Relaxed structures: Im-3m Fe(110) on R-3c AlF3(10-14)

6 cells of Fe(110) on 1 of AlF3(10-14), with [1-1-1] along [1-210]; the film is strained by −1.0% and −3.0% in the plane and +2.2% along its normal. The learned potential PET-MAD placed the film on the substrate, for up to three pairs of terminations. DFT then relaxed up to 6 Å on each side of the interface, with the rest of the substrate held and the rest of the film rigid, and the same atoms of each slab alone.

The interface (Al16F48Fe36), relaxed in r2SCAN+rVV10:
100
Lattice="4.7951 0 0 0 6.9255 0 0 0 44.8" pbc="T T F"
F 1.64 1.26 6.528
F 3.118 4.708 6.507
Al 2.352 1.037 7.997
Al 2.439 4.495 7.992
F 2.897 2.757 8.096
F 1.907 6.22 8.095
F 3.873 0.62 8.855
F 0.923 4.078 8.855
F 1.403 1.332 9.464
F 3.395 4.795 9.455
Al 4.773 0.869 10.422
F 4.292 2.608 10.443
Al 0.021 4.331 10.421
F 0.5 6.071 10.443
F 3.322 0.449 11.387
F 1.47 3.911 11.389
F 0.932 1.129 11.939
F 3.861 4.591 11.937
Al 2.398 0.713 12.916
F 2.882 2.445 12.916
Al 2.398 4.176 12.916
F 1.913 5.907 12.916
F 3.839 0.306 13.911
F 0.957 3.769 13.911
F 1.441 0.977 14.415
F 3.354 4.44 14.415
Al 0 0.571 15.411
F 4.311 2.302 15.411
Al 0 4.033 15.411
F 0.484 5.765 15.411
F 3.354 0.164 16.406
F 1.441 3.627 16.406
F 0.957 0.835 16.91
F 3.839 4.298 16.91
Al 2.398 0.428 17.905
F 2.882 2.159 17.905
Al 2.398 3.891 17.905
F 1.913 5.622 17.905
F 3.839 0.021 18.9
F 0.957 3.484 18.9
F 1.441 0.692 19.404
F 3.354 4.155 19.404
Al 0 0.285 20.399
F 4.311 2.017 20.399
Al 0 3.748 20.399
F 0.484 5.479 20.399
F 1.469 3.341 21.359
F 3.339 6.807 21.383
F 0.948 0.546 21.916
F 3.847 4.012 21.909
Al 2.395 0.132 22.903
F 2.876 1.866 22.907
Al 2.396 3.6 22.881
F 1.901 5.328 22.887
F 0.909 3.18 23.791
F 3.863 6.61 23.84
F 1.449 0.382 24.444
F 3.323 3.869 24.43
F 4.245 1.693 25.258
Al 0.018 3.4 25.324
F 0.514 5.147 25.37
Al 4.757 6.883 25.387
F 1.489 2.94 26.202
F 3.265 6.399 26.274
Fe 1.733 0.431 28.038
Fe 2.628 2.708 28.015
Fe 3.409 5.006 28.012
Fe 4.184 0.455 28.138
Fe 0.178 2.716 28.105
Fe 0.98 5.065 28.127
Fe 0.987 1.579 30.113
Fe 3.377 1.59 30.113
Fe 1.788 3.883 30.087
Fe 4.174 3.888 30.097
Fe 0.186 6.198 30.113
Fe 2.581 6.198 30.073
Fe 1.784 0.423 32.14
Fe 4.178 0.428 32.137
Fe 0.182 2.738 32.139
Fe 2.578 2.738 32.136
Fe 0.985 5.041 32.139
Fe 3.38 5.046 32.136
Fe 0.982 1.582 34.179
Fe 3.379 1.582 34.179
Fe 1.781 3.891 34.179
Fe 4.178 3.891 34.179
Fe 0.182 6.199 34.179
Fe 2.58 6.199 34.179
Fe 1.781 0.428 36.242
Fe 4.178 0.428 36.242
Fe 0.182 2.736 36.242
Fe 2.58 2.736 36.242
Fe 0.982 5.045 36.242
Fe 3.379 5.045 36.242
Fe 0.982 1.582 38.305
Fe 3.379 1.582 38.305
Fe 1.781 3.891 38.305
Fe 4.178 3.891 38.305
Fe 0.182 6.199 38.305
Fe 2.58 6.199 38.305

The strained slab of Im-3m Fe(110) alone (Fe36), relaxed in r2SCAN+rVV10:
36
Lattice="4.7951 0 0 0 6.9255 0 0 0 24" pbc="T T F"
Fe 1.75 0.464 6.908
Fe 4.148 0.464 6.908
Fe 0.152 2.773 6.908
Fe 2.549 2.773 6.908
Fe 0.951 5.081 6.908
Fe 3.349 5.081 6.908
Fe 0.951 1.619 8.933
Fe 3.349 1.619 8.933
Fe 1.75 3.927 8.933
Fe 4.148 3.927 8.933
Fe 0.152 6.236 8.933
Fe 2.549 6.236 8.933
Fe 1.75 0.464 10.98
Fe 4.148 0.464 10.98
Fe 0.152 2.773 10.98
Fe 2.549 2.773 10.98
Fe 0.951 5.081 10.98
Fe 3.349 5.081 10.98
Fe 0.951 1.619 13.032
Fe 3.349 1.619 13.032
Fe 1.75 3.927 13.032
Fe 4.148 3.927 13.032
Fe 0.152 6.236 13.032
Fe 2.549 6.236 13.032
Fe 1.75 0.465 15.095
Fe 4.148 0.465 15.095
Fe 0.152 2.773 15.095
Fe 2.549 2.773 15.095
Fe 0.951 5.082 15.095
Fe 3.349 5.082 15.095
Fe 0.951 1.619 17.158
Fe 3.349 1.619 17.158
Fe 1.75 3.927 17.158
Fe 4.148 3.927 17.158
Fe 0.152 6.236 17.158
Fe 2.549 6.236 17.158

The interface (Al16F48Fe36), relaxed in r2SCAN+rVV10:
100
Lattice="4.7951 0 0 0 6.9255 0 0 0 46.08" pbc="T T F"
F 2.07 1.108 6.954
F 3.202 4.782 7.191
Al 2.38 1 8.564
Al 2.411 4.502 8.621
F 2.834 2.754 8.684
F 1.82 6.205 8.705
F 3.875 0.606 9.46
F 0.88 4.073 9.459
F 1.381 1.327 10.012
F 3.361 4.785 10.091
Al 4.777 0.862 11.024
F 4.283 2.594 11.043
Al 0.012 4.321 11.035
F 0.49 6.06 11.056
F 3.314 0.455 11.992
F 1.481 3.909 11.993
F 0.957 1.135 12.522
F 3.853 4.587 12.548
Al 2.398 0.713 13.528
F 2.882 2.445 13.528
Al 2.398 4.176 13.528
F 1.913 5.907 13.528
F 3.839 0.306 14.523
F 0.957 3.769 14.523
F 1.441 0.977 15.027
F 3.354 4.44 15.027
Al 0 0.571 16.022
F 4.311 2.302 16.022
Al 0 4.033 16.022
F 0.484 5.765 16.022
F 3.354 0.164 17.017
F 1.441 3.627 17.017
F 0.957 0.835 17.521
F 3.839 4.298 17.521
Al 2.398 0.428 18.516
F 2.882 2.159 18.516
Al 2.398 3.891 18.516
F 1.913 5.622 18.516
F 3.839 0.021 19.512
F 0.957 3.484 19.512
F 1.441 0.692 20.016
F 3.354 4.155 20.016
Al 0 0.285 21.011
F 4.311 2.017 21.011
Al 0 3.748 21.011
F 0.484 5.479 21.011
F 1.445 3.348 22.015
F 3.46 6.822 22.158
F 1.055 0.6 22.405
F 3.836 4.009 22.521
Al 2.39 3.638 23.531
F 1.896 5.365 23.504
Al 2.35 0.18 23.555
F 2.874 1.903 23.59
F 0.9 3.292 24.473
F 1.097 0.493 24.777
F 3.503 6.705 24.893
F 3.319 3.941 25.07
Al 0.008 3.537 26.017
Al 4.785 0.13 26.117
F 4.186 1.841 26.097
F 0.406 5.295 26.058
F 1.47 3.081 26.859
F 1.402 0.455 27.163
Fe 2.734 0.618 28.85
Fe 1.034 3.005 28.858
Fe 1.886 5.247 28.925
Fe 4.258 5.26 28.934
Fe 0.251 0.654 28.974
Fe 3.488 2.975 28.97
Fe 1.869 1.806 30.918
Fe 1.078 6.422 30.947
Fe 4.266 1.812 30.957
Fe 0.271 4.114 30.957
Fe 2.663 4.114 30.959
Fe 3.471 6.43 30.951
Fe 0.269 0.651 32.984
Fe 2.663 0.659 32.986
Fe 1.073 2.956 32.988
Fe 3.467 2.963 32.985
Fe 1.867 5.273 32.988
Fe 4.264 5.271 32.989
Fe 1.865 1.807 35.027
Fe 4.263 1.807 35.027
Fe 0.267 4.116 35.027
Fe 2.664 4.116 35.027
Fe 1.066 6.424 35.027
Fe 3.464 6.424 35.027
Fe 0.267 0.653 37.09
Fe 2.664 0.653 37.09
Fe 1.066 2.962 37.09
Fe 3.464 2.962 37.09
Fe 1.865 5.27 37.09
Fe 4.263 5.27 37.09
Fe 1.865 1.807 39.154
Fe 4.263 1.807 39.154
Fe 0.267 4.116 39.154
Fe 2.664 4.116 39.154
Fe 1.066 6.424 39.154
Fe 3.464 6.424 39.154

The interface (Al16F48Fe36), relaxed in r2SCAN+rVV10:
100
Lattice="4.7951 0 0 0 6.9255 0 0 0 46.08" pbc="T T F"
F 2.833 4.646 7.001
F 1.793 1.226 7.065
Al 2.382 1.037 8.587
Al 2.395 4.486 8.573
F 2.906 2.761 8.706
F 1.914 6.227 8.708
F 3.902 0.613 9.437
F 0.894 4.066 9.436
F 1.41 1.341 10.045
F 3.388 4.793 10.02
Al 4.784 0.867 11.007
F 4.294 2.601 11.037
Al 0.008 4.33 11
F 0.505 6.068 11.023
F 3.328 0.432 11.97
F 1.461 3.917 11.978
F 0.937 1.127 12.52
F 3.844 4.591 12.508
Al 2.398 0.713 13.498
F 2.882 2.445 13.498
Al 2.398 4.176 13.498
F 1.913 5.907 13.498
F 3.839 0.306 14.493
F 0.957 3.769 14.493
F 1.441 0.977 14.997
F 3.354 4.44 14.997
Al 0 0.571 15.992
F 4.311 2.302 15.992
Al 0 4.033 15.992
F 0.484 5.765 15.992
F 3.354 0.164 16.987
F 1.441 3.627 16.987
F 0.957 0.835 17.491
F 3.839 4.298 17.491
Al 2.398 0.428 18.486
F 2.882 2.159 18.486
Al 2.398 3.891 18.486
F 1.913 5.622 18.486
F 3.839 0.021 19.482
F 0.957 3.484 19.482
F 1.441 0.692 19.986
F 3.354 4.155 19.986
Al 0 0.285 20.981
F 4.311 2.017 20.981
Al 0 3.748 20.981
F 0.484 5.479 20.981
F 1.273 3.374 22.207
F 3.498 6.841 22.189
F 3.683 4.071 22.335
F 1.101 0.599 22.357
F 2.9 1.965 23.549
Al 2.369 0.247 23.572
Al 2.437 3.706 23.555
F 1.914 5.428 23.59
F 1.081 0.648 24.738
F 3.765 4.072 24.68
F 1.351 3.379 24.987
F 3.486 6.873 24.991
F 0.556 5.504 26.039
Al 4.775 3.802 26.101
Al 0.057 0.316 26.156
F 4.302 2.049 26.158
F 3.321 4.223 27.05
F 1.54 0.752 27.124
Fe 1.36 2.154 28.828
Fe 2.142 4.442 28.824
Fe 3.038 6.724 28.82
Fe 3.788 2.087 28.918
Fe 4.599 4.431 28.903
Fe 0.587 6.696 28.926
Fe 2.194 0.956 30.87
Fe 4.587 0.958 30.908
Fe 0.599 3.269 30.901
Fe 2.987 3.272 30.887
Fe 1.394 5.567 30.909
Fe 3.786 5.579 30.905
Fe 1.396 2.111 32.933
Fe 3.791 2.116 32.935
Fe 2.197 4.42 32.933
Fe 4.592 4.421 32.936
Fe 0.597 6.729 32.932
Fe 2.992 6.734 32.935
Fe 2.197 0.959 34.974
Fe 4.595 0.959 34.974
Fe 0.599 3.268 34.974
Fe 2.996 3.268 34.974
Fe 1.398 5.577 34.974
Fe 3.795 5.577 34.974
Fe 1.398 2.114 37.038
Fe 3.795 2.114 37.038
Fe 2.197 4.422 37.038
Fe 4.595 4.422 37.038
Fe 0.599 6.731 37.038
Fe 2.996 6.731 37.038
Fe 2.197 0.959 39.101
Fe 4.595 0.959 39.101
Fe 0.599 3.268 39.101
Fe 2.996 3.268 39.101
Fe 1.398 5.577 39.101
Fe 3.795 5.577 39.101
